Cu3InSnSe2 (R-3m)

This crystal was modelled from Ni3InSnSe2 (R-3m; itself a constructed crystal) by replacing Ni by Cu.

The DFT code relaxed the cell in PBEsol, with the DFT code's soft PAW datasets, plane waves to 420 eV, Gaussian smearing of 0.1 eV. A copy was also relaxed with the hybrid HSE06 and the machine-learned potential PET-OMat-S.

Computing times, on virtual CPUs of a shared AMD EPYC server
Method | k-points | One run
PBEsol | 9×9×9 | 52 s on 1 CPU
r2SCAN | 9×9×9 | 64 s on 1 CPU
HSE06 | 7×7×7 | 1.9 min on 8 CPUs
PET-OMat-S | n/a | under 1 s on 1 CPU
One run is the wall time to compute the 7-atom cell from scratch, at fixed geometry with those k-points, plus any analysis of its bands, orbitals and charges, which differs between methods.

The resistivity is only the part that phonons cause in a perfect, ordered crystal, by the Boltzmann equation with harmonic phonons and no thermal expansion. In tests, half of 74 compounds measured 1.1 to 2 times r2SCAN's value, or 1.2 to 2.1 times PBEsol's, in part from their defects. A quarter measured more, carbides often several times as much, and a few about a third less than was computed. With a mean free path under about 3 nm a real metal's resistivity begins to saturate. That is left out, and may be why PBEsol puts titanium's and vanadium's about 25% high. The mean over directions is the inverse of the mean conductivity, and is near a polycrystal's value. HSE06 tends to make a metal's bands too wide and its moments too large, so a GGA is often nearer to measurement.

The crystal is trigonal (R-3m). Its primitive cell in fractional coordinates:
a, b, c = 5.718, 5.718, 5.718 Å; α, β, γ = 59.07°, 59.07°, 59.07°
Cu 0 0 0.5
Cu 0.5 0 0
Cu 0 0.5 0
Se 0.288 0.288 0.288
Se 0.712 0.712 0.712
In 0 0 0
Sn 0.5 0.5 0.5

Property | PBEsol | HSE06 | PET-OMat-S
Formation energy (eV/atom) | −0.096 | −0.110 | −0.099
Volume per atom (Å³) | 18.48 | 19.72 | 19.61
Resistivity from phonons at 300 K (mean over directions), in μΩ cm | 56.6 | n/a | n/a
Bulk modulus (GPa) | 55 | n/a | 46

It has no band gap in PBEsol. It has none in HSE06 either.

At 0 K, PBEsol finds no imaginary vibration in a supercell of 56 atoms, though r2SCAN in a DFT program finds an imaginary vibration in a supercell of 56 atoms, which may only come from too few k-points.